Relaxed structures from a DFT study of an adlayer of Cp on Al-terminated θ-CuAl2(001)

They can include metastable forms and reference structures, such as a clean host or a free molecule. Learned potentials proposed many of the starting structures, and made any amorphous part.

A slab (Al80C5Cu30H5), relaxed in rev-vdW-DF2 with the first 60 atoms held:
120
Lattice="13.5152 0 0 0 13.5152 0 0 0 25" pbc="T T F"
Al 2.275 0.068 6
Al 5.474 0.428 6
Al 13.447 2.275 6
Al 3.131 2.635 6
Al 7.681 2.771 6
Al 10.88 3.131 6
Al 5.338 4.978 6
Al 8.537 5.338 6
Al 13.087 5.474 6
Al 2.771 5.834 6
Al 10.744 7.681 6
Al 0.428 8.041 6
Al 4.978 8.177 6
Al 8.177 8.537 6
Al 2.635 10.384 6
Al 5.834 10.744 6
Al 10.384 10.88 6
Al 0.068 11.24 6
Al 8.041 13.087 6
Al 11.24 13.447 6
Cu 0 0 7.218
Cu 9.461 1.352 7.218
Cu 5.406 2.703 7.218
Cu 1.352 4.055 7.218
Cu 10.812 5.406 7.218
Cu 6.758 6.758 7.218
Cu 2.703 8.109 7.218
Cu 12.164 9.461 7.218
Cu 8.109 10.812 7.218
Cu 4.055 12.164 7.218
Al 3.987 0.924 8.435
Al 7.186 1.284 8.435
Al 11.736 1.419 8.435
Al 1.419 1.779 8.435
Al 9.393 3.627 8.435
Al 12.591 3.987 8.435
Al 3.627 4.122 8.435
Al 6.826 4.482 8.435
Al 1.284 6.33 8.435
Al 4.482 6.69 8.435
Al 9.033 6.826 8.435
Al 12.232 7.186 8.435
Al 6.69 9.033 8.435
Al 9.889 9.393 8.435
Al 0.924 9.529 8.435
Al 4.122 9.889 8.435
Al 12.096 11.736 8.435
Al 1.779 12.096 8.435
Al 6.33 12.232 8.435
Al 9.529 12.591 8.435
Cu 0 0 9.653
Cu 9.461 1.352 9.653
Cu 5.406 2.703 9.653
Cu 1.352 4.055 9.653
Cu 10.812 5.406 9.653
Cu 6.758 6.758 9.653
Cu 2.703 8.109 9.653
Cu 12.164 9.461 9.653
Cu 8.109 10.812 9.653
Cu 4.055 12.164 9.653
Al 2.273 0.047 10.841
Al 5.481 0.418 10.818
Al 13.426 2.266 10.799
Al 3.116 2.592 10.788
Al 7.686 2.791 10.816
Al 10.896 3.121 10.805
Al 5.307 4.99 10.812
Al 8.534 5.323 10.812
Al 2.766 5.833 10.784
Al 10.751 7.68 10.8
Al 4.971 8.206 10.81
Al 8.198 8.529 10.832
Al 2.616 10.374 10.8
Al 5.82 10.731 10.811
Al 10.392 10.9 10.8
Al 0.102 11.209 10.809
Al 8.023 13.087 10.819
Al 11.235 13.427 10.798
Al 13.112 5.539 10.884
Al 0.423 8.046 10.948
Cu 9.448 1.347 12.118
Cu 5.406 2.705 12.125
Cu 1.33 4.037 12.097
Cu 10.841 5.403 12.131
Cu 6.755 6.774 12.144
Cu 2.675 8.113 12.127
Cu 12.171 9.478 12.086
Cu 8.111 10.804 12.136
Cu 4.048 12.168 12.117
Cu 0.02 13.493 12.12
Al 12.548 3.828 13.034
Al 3.925 0.946 13.083
Al 7.16 1.219 13.075
Al 11.72 1.354 13.117
Al 1.441 1.769 13.093
Al 9.364 3.632 13.084
Al 3.631 4.131 13.056
Al 6.882 4.472 13.087
Al 4.47 6.653 13.069
Al 9.057 6.864 13.081
Al 6.557 9.089 13.074
Al 9.901 9.366 13.076
Al 4.046 9.91 13.145
Al 12.082 11.736 13.081
Al 1.746 11.907 13.051
Al 6.322 12.249 13.097
Al 9.597 12.573 13.073
Al 1.624 6.186 13.268
Al 12.004 7.282 13.256
Al 0.864 9.428 13.395
C 13.06 7.306 14.994
C 0.733 6.327 15.115
C 0.233 8.666 15.233
H 0.473 5.292 15.389
H 13.091 9.466 15.607
H 12.345 7.102 15.822
C 1.71 7.021 15.978
C 1.423 8.352 16.041
H 2.586 6.54 16.415
H 2.032 9.102 16.548

A slab (Al80C5Cu30H5), relaxed in rev-vdW-DF2 with the first 60 atoms held:
120
Lattice="13.5152 0 0 0 13.5152 0 0 0 25" pbc="T T F"
Al 2.275 0.068 6
Al 5.474 0.428 6
Al 13.447 2.275 6
Al 3.131 2.635 6
Al 7.681 2.771 6
Al 10.88 3.131 6
Al 5.338 4.978 6
Al 8.537 5.338 6
Al 13.087 5.474 6
Al 2.771 5.834 6
Al 10.744 7.681 6
Al 0.428 8.041 6
Al 4.978 8.177 6
Al 8.177 8.537 6
Al 2.635 10.384 6
Al 5.834 10.744 6
Al 10.384 10.88 6
Al 0.068 11.24 6
Al 8.041 13.087 6
Al 11.24 13.447 6
Cu 0 0 7.218
Cu 9.461 1.352 7.218
Cu 5.406 2.703 7.218
Cu 1.352 4.055 7.218
Cu 10.812 5.406 7.218
Cu 6.758 6.758 7.218
Cu 2.703 8.109 7.218
Cu 12.164 9.461 7.218
Cu 8.109 10.812 7.218
Cu 4.055 12.164 7.218
Al 3.987 0.924 8.435
Al 7.186 1.284 8.435
Al 11.736 1.419 8.435
Al 1.419 1.779 8.435
Al 9.393 3.627 8.435
Al 12.591 3.987 8.435
Al 3.627 4.122 8.435
Al 6.826 4.482 8.435
Al 1.284 6.33 8.435
Al 4.482 6.69 8.435
Al 9.033 6.826 8.435
Al 12.232 7.186 8.435
Al 6.69 9.033 8.435
Al 9.889 9.393 8.435
Al 0.924 9.529 8.435
Al 4.122 9.889 8.435
Al 12.096 11.736 8.435
Al 1.779 12.096 8.435
Al 6.33 12.232 8.435
Al 9.529 12.591 8.435
Cu 0 0 9.653
Cu 9.461 1.352 9.653
Cu 5.406 2.703 9.653
Cu 1.352 4.055 9.653
Cu 10.812 5.406 9.653
Cu 6.758 6.758 9.653
Cu 2.703 8.109 9.653
Cu 12.164 9.461 9.653
Cu 8.109 10.812 9.653
Cu 4.055 12.164 9.653
Al 2.276 0.087 10.806
Al 5.502 0.42 10.812
Al 13.421 2.266 10.78
Al 3.114 2.62 10.809
Al 7.691 2.787 10.803
Al 10.899 3.105 10.78
Al 5.317 4.983 10.813
Al 8.538 5.314 10.808
Al 2.779 5.821 10.808
Al 10.732 7.677 10.809
Al 0.417 8.011 10.802
Al 4.987 8.194 10.81
Al 8.199 8.526 10.808
Al 2.606 10.393 10.805
Al 5.831 10.73 10.811
Al 10.401 10.934 10.799
Al 0.068 11.238 10.812
Al 8.044 13.088 10.813
Al 11.241 13.457 10.833
Al 13.083 5.462 10.854
Cu 9.472 1.34 12.113
Cu 5.397 2.707 12.125
Cu 1.31 4.04 12.136
Cu 10.835 5.368 12.136
Cu 6.762 6.75 12.126
Cu 2.706 8.106 12.119
Cu 12.161 9.464 12.126
Cu 8.118 10.814 12.129
Cu 4.056 12.17 12.125
Cu 13.5 13.508 12.116
Al 12.485 3.658 13.024
Al 3.908 0.949 13.064
Al 7.178 1.257 13.069
Al 1.406 1.761 13.095
Al 9.387 3.599 13.092
Al 3.606 4.155 13.082
Al 6.9 4.454 13.065
Al 1.241 6.344 13.082
Al 4.466 6.631 13.07
Al 9.058 6.834 13.083
Al 12.27 7.173 13.088
Al 6.653 9.04 13.081
Al 9.872 9.326 13.053
Al 0.936 9.56 13.078
Al 4.169 9.878 13.071
Al 12.054 11.731 13.099
Al 1.767 12.05 13.064
Al 6.348 12.285 13.076
Al 9.531 12.582 13.124
Al 11.634 1.111 13.407
C 11.421 0.435 15.56
C 10.035 0.048 15.673
H 9.193 0.738 15.71
C 12.187 12.729 15.688
H 13.273 12.675 15.746
C 11.302 11.654 15.786
C 9.963 12.169 15.767
H 11.793 1.401 15.912
H 11.578 10.606 15.901
H 9.053 11.581 15.884

A slab (Al80C5Cu30H5), relaxed in rev-vdW-DF2 with the first 60 atoms held:
120
Lattice="13.5152 0 0 0 13.5152 0 0 0 25" pbc="T T F"
Al 2.275 0.068 6
Al 5.474 0.428 6
Al 13.447 2.275 6
Al 3.131 2.635 6
Al 7.681 2.771 6
Al 10.88 3.131 6
Al 5.338 4.978 6
Al 8.537 5.338 6
Al 13.087 5.474 6
Al 2.771 5.834 6
Al 10.744 7.681 6
Al 0.428 8.041 6
Al 4.978 8.177 6
Al 8.177 8.537 6
Al 2.635 10.384 6
Al 5.834 10.744 6
Al 10.384 10.88 6
Al 0.068 11.24 6
Al 8.041 13.087 6
Al 11.24 13.447 6
Cu 0 0 7.218
Cu 9.461 1.352 7.218
Cu 5.406 2.703 7.218
Cu 1.352 4.055 7.218
Cu 10.812 5.406 7.218
Cu 6.758 6.758 7.218
Cu 2.703 8.109 7.218
Cu 12.164 9.461 7.218
Cu 8.109 10.812 7.218
Cu 4.055 12.164 7.218
Al 3.987 0.924 8.435
Al 7.186 1.284 8.435
Al 11.736 1.419 8.435
Al 1.419 1.779 8.435
Al 9.393 3.627 8.435
Al 12.591 3.987 8.435
Al 3.627 4.122 8.435
Al 6.826 4.482 8.435
Al 1.284 6.33 8.435
Al 4.482 6.69 8.435
Al 9.033 6.826 8.435
Al 12.232 7.186 8.435
Al 6.69 9.033 8.435
Al 9.889 9.393 8.435
Al 0.924 9.529 8.435
Al 4.122 9.889 8.435
Al 12.096 11.736 8.435
Al 1.779 12.096 8.435
Al 6.33 12.232 8.435
Al 9.529 12.591 8.435
Cu 0 0 9.653
Cu 9.461 1.352 9.653
Cu 5.406 2.703 9.653
Cu 1.352 4.055 9.653
Cu 10.812 5.406 9.653
Cu 6.758 6.758 9.653
Cu 2.703 8.109 9.653
Cu 12.164 9.461 9.653
Cu 8.109 10.812 9.653
Cu 4.055 12.164 9.653
Al 2.3 0.088 10.787
Al 3.14 2.609 10.787
Al 7.682 2.777 10.784
Al 10.923 3.115 10.794
Al 5.304 4.982 10.803
Al 8.533 5.311 10.8
Al 13.098 5.479 10.816
Al 2.777 5.822 10.814
Al 10.731 7.686 10.816
Al 0.424 8.027 10.824
Al 4.981 8.197 10.808
Al 8.199 8.53 10.808
Al 2.602 10.402 10.794
Al 5.827 10.739 10.783
Al 10.388 10.905 10.817
Al 0.072 11.249 10.825
Al 11.237 13.432 10.816
Al 13.475 2.265 10.868
Al 7.974 13.105 10.867
Al 5.466 0.435 10.978
Cu 0.028 0.019 12.139
Cu 9.468 1.336 12.108
Cu 5.389 2.704 12.106
Cu 1.356 4.019 12.136
Cu 10.813 5.406 12.12
Cu 6.745 6.757 12.125
Cu 2.693 8.107 12.127
Cu 12.171 9.465 12.131
Cu 8.122 10.814 12.115
Cu 4.044 12.181 12.099
Al 1.736 1.679 13.042
Al 6.877 4.476 13.043
Al 11.745 1.448 13.097
Al 9.378 3.634 13.065
Al 12.569 3.932 13.087
Al 3.625 4.102 13.116
Al 1.256 6.31 13.093
Al 4.443 6.606 13.077
Al 9.039 6.867 13.082
Al 12.292 7.166 13.077
Al 6.635 9.04 13.061
Al 9.886 9.349 13.087
Al 0.955 9.631 13.069
Al 4.135 9.881 13.05
Al 12.048 11.768 13.088
Al 1.81 12.118 13.117
Al 9.548 12.588 13.139
Al 7.277 1.508 13.196
Al 6.259 11.989 13.199
Al 4.254 0.83 13.532
C 5.455 0.431 15.174
C 6.763 1.239 15.188
C 6.009 12.512 15.192
H 6.692 2.276 15.55
H 5.327 11.728 15.554
C 7.775 0.372 15.81
C 7.34 12.593 15.812
H 4.879 0.626 16.104
H 8.757 0.715 16.143
H 7.916 11.727 16.145

A slab (Al80C5Cu30H5), relaxed in rev-vdW-DF2 with the first 60 atoms held:
120
Lattice="13.5152 0 0 0 13.5152 0 0 0 25" pbc="T T F"
Al 2.275 0.068 6
Al 5.474 0.428 6
Al 13.447 2.275 6
Al 3.131 2.635 6
Al 7.681 2.771 6
Al 10.88 3.131 6
Al 5.338 4.978 6
Al 8.537 5.338 6
Al 13.087 5.474 6
Al 2.771 5.834 6
Al 10.744 7.681 6
Al 0.428 8.041 6
Al 4.978 8.177 6
Al 8.177 8.537 6
Al 2.635 10.384 6
Al 5.834 10.744 6
Al 10.384 10.88 6
Al 0.068 11.24 6
Al 8.041 13.087 6
Al 11.24 13.447 6
Cu 0 0 7.218
Cu 9.461 1.352 7.218
Cu 5.406 2.703 7.218
Cu 1.352 4.055 7.218
Cu 10.812 5.406 7.218
Cu 6.758 6.758 7.218
Cu 2.703 8.109 7.218
Cu 12.164 9.461 7.218
Cu 8.109 10.812 7.218
Cu 4.055 12.164 7.218
Al 3.987 0.924 8.435
Al 7.186 1.284 8.435
Al 11.736 1.419 8.435
Al 1.419 1.779 8.435
Al 9.393 3.627 8.435
Al 12.591 3.987 8.435
Al 3.627 4.122 8.435
Al 6.826 4.482 8.435
Al 1.284 6.33 8.435
Al 4.482 6.69 8.435
Al 9.033 6.826 8.435
Al 12.232 7.186 8.435
Al 6.69 9.033 8.435
Al 9.889 9.393 8.435
Al 0.924 9.529 8.435
Al 4.122 9.889 8.435
Al 12.096 11.736 8.435
Al 1.779 12.096 8.435
Al 6.33 12.232 8.435
Al 9.529 12.591 8.435
Cu 0 0 9.653
Cu 9.461 1.352 9.653
Cu 5.406 2.703 9.653
Cu 1.352 4.055 9.653
Cu 10.812 5.406 9.653
Cu 6.758 6.758 9.653
Cu 2.703 8.109 9.653
Cu 12.164 9.461 9.653
Cu 8.109 10.812 9.653
Cu 4.055 12.164 9.653
Al 2.276 0.085 10.823
Al 5.495 0.426 10.819
Al 13.407 2.304 10.779
Al 3.115 2.628 10.813
Al 7.71 2.819 10.771
Al 10.871 3.15 10.846
Al 5.339 4.981 10.831
Al 13.08 5.497 10.802
Al 2.771 5.839 10.844
Al 0.402 8.022 10.775
Al 4.995 8.185 10.811
Al 8.22 8.506 10.766
Al 2.615 10.383 10.824
Al 5.833 10.724 10.821
Al 10.381 10.868 10.843
Al 0.072 11.22 10.814
Al 8.036 13.105 10.815
Al 11.235 13.435 10.825
Al 8.572 5.345 10.878
Al 10.747 7.65 10.869
Cu 9.488 1.395 12.148
Cu 5.399 2.703 12.119
Cu 1.331 4.094 12.137
Cu 10.833 5.398 12.059
Cu 6.796 6.728 12.14
Cu 2.7 8.109 12.13
Cu 8.108 10.819 12.125
Cu 4.052 12.16 12.139
Cu 0.001 13.511 12.126
Cu 12.121 9.418 12.152
Al 11.829 1.579 13.015
Al 7.003 4.373 13.01
Al 1.039 6.454 13.004
Al 9.753 9.178 13.012
Al 3.895 0.956 13.067
Al 7.213 1.317 13.095
Al 1.399 1.814 13.093
Al 3.638 4.177 13.079
Al 4.488 6.658 13.087
Al 6.733 8.994 13.103
Al 0.875 9.487 13.112
Al 4.231 9.845 13.065
Al 12.053 11.734 13.084
Al 1.738 11.983 13.062
Al 6.362 12.332 13.067
Al 9.575 12.594 13.084
Al 12.611 4.132 13.254
Al 9.599 3.619 13.394
Al 8.995 6.592 13.441
Al 11.971 7.196 13.434
C 9.8 5.932 15.222
C 10.027 4.396 15.294
C 11.221 6.557 15.303
C 11.448 4.235 15.649
C 12.11 5.44 15.665
H 11.894 3.286 15.954
H 9.336 3.86 15.963
H 13.157 5.561 15.951
H 11.306 7.437 15.96
H 9.168 6.277 16.058

A slab (Al80C5Cu30H5), relaxed in rev-vdW-DF2 with the first 60 atoms held:
120
Lattice="13.5152 0 0 0 13.5152 0 0 0 25" pbc="T T F"
Al 2.275 0.068 6
Al 5.474 0.428 6
Al 13.447 2.275 6
Al 3.131 2.635 6
Al 7.681 2.771 6
Al 10.88 3.131 6
Al 5.338 4.978 6
Al 8.537 5.338 6
Al 13.087 5.474 6
Al 2.771 5.834 6
Al 10.744 7.681 6
Al 0.428 8.041 6
Al 4.978 8.177 6
Al 8.177 8.537 6
Al 2.635 10.384 6
Al 5.834 10.744 6
Al 10.384 10.88 6
Al 0.068 11.24 6
Al 8.041 13.087 6
Al 11.24 13.447 6
Cu 0 0 7.218
Cu 9.461 1.352 7.218
Cu 5.406 2.703 7.218
Cu 1.352 4.055 7.218
Cu 10.812 5.406 7.218
Cu 6.758 6.758 7.218
Cu 2.703 8.109 7.218
Cu 12.164 9.461 7.218
Cu 8.109 10.812 7.218
Cu 4.055 12.164 7.218
Al 3.987 0.924 8.435
Al 7.186 1.284 8.435
Al 11.736 1.419 8.435
Al 1.419 1.779 8.435
Al 9.393 3.627 8.435
Al 12.591 3.987 8.435
Al 3.627 4.122 8.435
Al 6.826 4.482 8.435
Al 1.284 6.33 8.435
Al 4.482 6.69 8.435
Al 9.033 6.826 8.435
Al 12.232 7.186 8.435
Al 6.69 9.033 8.435
Al 9.889 9.393 8.435
Al 0.924 9.529 8.435
Al 4.122 9.889 8.435
Al 12.096 11.736 8.435
Al 1.779 12.096 8.435
Al 6.33 12.232 8.435
Al 9.529 12.591 8.435
Cu 0 0 9.653
Cu 9.461 1.352 9.653
Cu 5.406 2.703 9.653
Cu 1.352 4.055 9.653
Cu 10.812 5.406 9.653
Cu 6.758 6.758 9.653
Cu 2.703 8.109 9.653
Cu 12.164 9.461 9.653
Cu 8.109 10.812 9.653
Cu 4.055 12.164 9.653
Al 2.278 0.085 10.815
Al 5.526 0.432 10.768
Al 13.402 2.269 10.789
Al 3.135 2.615 10.818
Al 10.861 3.122 10.843
Al 5.36 4.969 10.844
Al 8.537 5.286 10.774
Al 13.079 5.46 10.839
Al 2.807 5.817 10.8
Al 10.725 7.679 10.819
Al 0.409 8.01 10.802
Al 4.994 8.215 10.797
Al 8.194 8.54 10.819
Al 2.598 10.4 10.799
Al 10.372 10.907 10.781
Al 11.223 13.432 10.796
Al 7.702 2.745 10.871
Al 5.845 10.77 10.851
Al 0.04 11.246 10.857
Al 8.061 13.106 10.863
Cu 9.479 1.342 12.057
Cu 1.35 4.036 12.13
Cu 6.767 6.758 12.125
Cu 2.699 8.107 12.109
Cu 12.145 9.466 12.133
Cu 4.057 12.171 12.123
Cu 13.483 13.501 12.146
Cu 5.45 2.705 12.151
Cu 10.804 5.358 12.158
Cu 8.104 10.863 12.16
Al 12.563 3.774 13.019
Al 7.072 4.457 13.011
Al 11.801 11.789 13.005
Al 6.354 12.508 13.011
Al 3.998 0.937 13.093
Al 1.467 1.74 13.077
Al 3.644 4.163 13.082
Al 1.239 6.338 13.067
Al 4.47 6.654 13.068
Al 9.052 6.848 13.082
Al 12.263 7.172 13.082
Al 6.654 9.047 13.087
Al 9.857 9.379 13.095
Al 0.933 9.567 13.07
Al 4.161 9.87 13.068
Al 1.773 12.053 13.084
Al 11.645 1.266 13.265
Al 7.31 1.512 13.45
Al 9.592 3.484 13.414
Al 9.293 12.748 13.437
C 8.343 1.545 15.234
C 9.062 0.169 15.315
C 9.48 2.603 15.309
C 10.451 0.484 15.686
C 10.693 1.837 15.66
H 11.633 2.297 15.97
H 9.278 3.446 15.989
H 8.573 12.936 15.957
H 11.192 13.249 15.97
H 7.632 1.671 16.069

A slab (Al80C10Cu30H10), relaxed in rev-vdW-DF2 with the first 60 atoms held:
130
Lattice="13.5152 0 0 0 13.5152 0 0 0 25" pbc="T T F"
Al 2.275 0.068 6
Al 5.474 0.428 6
Al 13.447 2.275 6
Al 3.131 2.635 6
Al 7.681 2.771 6
Al 10.88 3.131 6
Al 5.338 4.978 6
Al 8.537 5.338 6
Al 13.087 5.474 6
Al 2.771 5.834 6
Al 10.744 7.681 6
Al 0.428 8.041 6
Al 4.978 8.177 6
Al 8.177 8.537 6
Al 2.635 10.384 6
Al 5.834 10.744 6
Al 10.384 10.88 6
Al 0.068 11.24 6
Al 8.041 13.087 6
Al 11.24 13.447 6
Cu 0 0 7.218
Cu 9.461 1.352 7.218
Cu 5.406 2.703 7.218
Cu 1.352 4.055 7.218
Cu 10.812 5.406 7.218
Cu 6.758 6.758 7.218
Cu 2.703 8.109 7.218
Cu 12.164 9.461 7.218
Cu 8.109 10.812 7.218
Cu 4.055 12.164 7.218
Al 3.987 0.924 8.435
Al 7.186 1.284 8.435
Al 11.736 1.419 8.435
Al 1.419 1.779 8.435
Al 9.393 3.627 8.435
Al 12.591 3.987 8.435
Al 3.627 4.122 8.435
Al 6.826 4.482 8.435
Al 1.284 6.33 8.435
Al 4.482 6.69 8.435
Al 9.033 6.826 8.435
Al 12.232 7.186 8.435
Al 6.69 9.033 8.435
Al 9.889 9.393 8.435
Al 0.924 9.529 8.435
Al 4.122 9.889 8.435
Al 12.096 11.736 8.435
Al 1.779 12.096 8.435
Al 6.33 12.232 8.435
Al 9.529 12.591 8.435
Cu 0 0 9.653
Cu 9.461 1.352 9.653
Cu 5.406 2.703 9.653
Cu 1.352 4.055 9.653
Cu 10.812 5.406 9.653
Cu 6.758 6.758 9.653
Cu 2.703 8.109 9.653
Cu 12.164 9.461 9.653
Cu 8.109 10.812 9.653
Cu 4.055 12.164 9.653
Al 2.279 0.096 10.807
Al 5.505 0.41 10.81
Al 13.395 2.275 10.796
Al 3.126 2.624 10.813
Al 10.865 3.117 10.797
Al 5.342 4.972 10.807
Al 13.067 5.467 10.842
Al 2.779 5.828 10.845
Al 10.731 7.662 10.795
Al 0.404 8.009 10.798
Al 4.979 8.187 10.806
Al 8.211 8.502 10.791
Al 2.607 10.383 10.827
Al 5.824 10.713 10.786
Al 0.056 11.239 10.8
Al 8.057 13.075 10.792
Al 7.719 2.825 10.872
Al 8.537 5.336 10.945
Al 10.4 10.925 10.901
Al 11.251 13.44 10.937
Cu 0.003 0.018 12.094
Cu 9.479 1.318 12.131
Cu 5.435 2.691 12.133
Cu 1.345 4.078 12.143
Cu 10.79 5.377 12.135
Cu 6.762 6.762 12.083
Cu 2.699 8.102 12.148
Cu 12.138 9.464 12.107
Cu 8.127 10.775 12.091
Cu 4.038 12.161 12.132
Al 7.144 1.153 13.028
Al 12.565 3.785 13.035
Al 9.835 9.164 13.015
Al 3.914 0.947 13.084
Al 1.427 1.79 13.098
Al 3.643 4.144 13.094
Al 1.116 6.394 13.077
Al 4.492 6.644 13.079
Al 6.705 9.014 13.086
Al 0.903 9.53 13.087
Al 4.216 9.86 13.075
Al 1.746 12.044 13.06
Al 6.309 12.16 13.094
Al 6.64 4.549 13.236
Al 12.119 7.204 13.164
Al 12.348 11.642 13.249
Al 9.822 3.439 13.339
Al 9.157 12.663 13.301
Al 11.722 1.238 13.434
Al 8.975 6.7 13.392
C 7.665 4.598 14.992
C 11.523 12.247 14.991
C 9.983 12.177 15.112
C 8.872 3.65 15.152
C 8.309 5.978 15.23
C 11.79 0.23 15.26
H 8.631 2.617 15.446
H 9.578 11.181 15.357
H 12.804 0.459 15.626
H 7.623 6.768 15.574
H 6.934 4.384 15.803
H 11.967 11.642 15.813
C 9.817 4.386 16.017
C 9.642 13.276 16.045
C 10.671 0.646 16.127
C 9.493 5.708 16.059
H 10.707 3.943 16.467
H 8.665 13.391 16.519
H 10.075 6.482 16.564
H 10.651 1.578 16.694

A slab (Al80C10Cu30H10), relaxed in rev-vdW-DF2 with the first 60 atoms held:
130
Lattice="13.5152 0 0 0 13.5152 0 0 0 25" pbc="T T F"
Al 2.275 0.068 6
Al 5.474 0.428 6
Al 13.447 2.275 6
Al 3.131 2.635 6
Al 7.681 2.771 6
Al 10.88 3.131 6
Al 5.338 4.978 6
Al 8.537 5.338 6
Al 13.087 5.474 6
Al 2.771 5.834 6
Al 10.744 7.681 6
Al 0.428 8.041 6
Al 4.978 8.177 6
Al 8.177 8.537 6
Al 2.635 10.384 6
Al 5.834 10.744 6
Al 10.384 10.88 6
Al 0.068 11.24 6
Al 8.041 13.087 6
Al 11.24 13.447 6
Cu 0 0 7.218
Cu 9.461 1.352 7.218
Cu 5.406 2.703 7.218
Cu 1.352 4.055 7.218
Cu 10.812 5.406 7.218
Cu 6.758 6.758 7.218
Cu 2.703 8.109 7.218
Cu 12.164 9.461 7.218
Cu 8.109 10.812 7.218
Cu 4.055 12.164 7.218
Al 3.987 0.924 8.435
Al 7.186 1.284 8.435
Al 11.736 1.419 8.435
Al 1.419 1.779 8.435
Al 9.393 3.627 8.435
Al 12.591 3.987 8.435
Al 3.627 4.122 8.435
Al 6.826 4.482 8.435
Al 1.284 6.33 8.435
Al 4.482 6.69 8.435
Al 9.033 6.826 8.435
Al 12.232 7.186 8.435
Al 6.69 9.033 8.435
Al 9.889 9.393 8.435
Al 0.924 9.529 8.435
Al 4.122 9.889 8.435
Al 12.096 11.736 8.435
Al 1.779 12.096 8.435
Al 6.33 12.232 8.435
Al 9.529 12.591 8.435
Cu 0 0 9.653
Cu 9.461 1.352 9.653
Cu 5.406 2.703 9.653
Cu 1.352 4.055 9.653
Cu 10.812 5.406 9.653
Cu 6.758 6.758 9.653
Cu 2.703 8.109 9.653
Cu 12.164 9.461 9.653
Cu 8.109 10.812 9.653
Cu 4.055 12.164 9.653
Al 2.265 0.043 10.848
Al 5.477 0.414 10.813
Al 13.406 2.269 10.794
Al 3.118 2.588 10.792
Al 10.865 3.134 10.79
Al 5.33 4.983 10.801
Al 2.78 5.828 10.785
Al 10.763 7.661 10.81
Al 4.975 8.207 10.804
Al 8.221 8.503 10.822
Al 2.611 10.374 10.807
Al 5.822 10.73 10.803
Al 10.381 10.858 10.828
Al 0.084 11.206 10.819
Al 8.019 13.074 10.808
Al 11.223 13.401 10.78
Al 7.701 2.839 10.894
Al 13.104 5.543 10.874
Al 8.543 5.351 10.96
Al 0.421 8.051 10.952
Cu 9.424 1.33 12.096
Cu 5.421 2.694 12.13
Cu 1.337 4.036 12.104
Cu 6.76 6.789 12.105
Cu 2.681 8.114 12.135
Cu 12.155 9.465 12.094
Cu 8.121 10.789 12.13
Cu 4.033 12.163 12.111
Cu 0.008 13.493 12.123
Cu 10.821 5.413 12.154
Al 7.125 1.108 13.036
Al 12.572 3.836 13.02
Al 9.845 9.237 13.049
Al 3.929 0.935 13.088
Al 11.71 1.332 13.092
Al 1.443 1.761 13.102
Al 3.641 4.136 13.053
Al 4.485 6.666 13.068
Al 6.594 9.072 13.076
Al 4.082 9.905 13.133
Al 12.059 11.733 13.086
Al 1.732 11.899 13.052
Al 6.287 12.145 13.138
Al 9.575 12.571 13.085
Al 6.638 4.554 13.227
Al 1.583 6.205 13.25
Al 9.769 3.462 13.296
Al 11.894 7.309 13.339
Al 8.98 6.719 13.417
Al 0.845 9.423 13.399
C 7.655 4.576 14.984
C 13.042 7.327 15.02
C 8.861 3.618 15.128
C 0.705 6.333 15.107
C 8.31 5.953 15.232
C 0.24 8.676 15.248
H 8.607 2.585 15.412
H 0.436 5.299 15.375
H 7.624 6.734 15.598
H 13.116 9.486 15.634
H 6.93 4.357 15.799
H 12.356 7.127 15.874
C 9.802 4.336 16.015
C 1.703 7.007 15.963
C 1.436 8.341 16.038
C 9.485 5.658 16.074
H 2.579 6.509 16.384
H 10.678 3.873 16.474
H 2.062 9.079 16.543
H 10.062 6.419 16.603
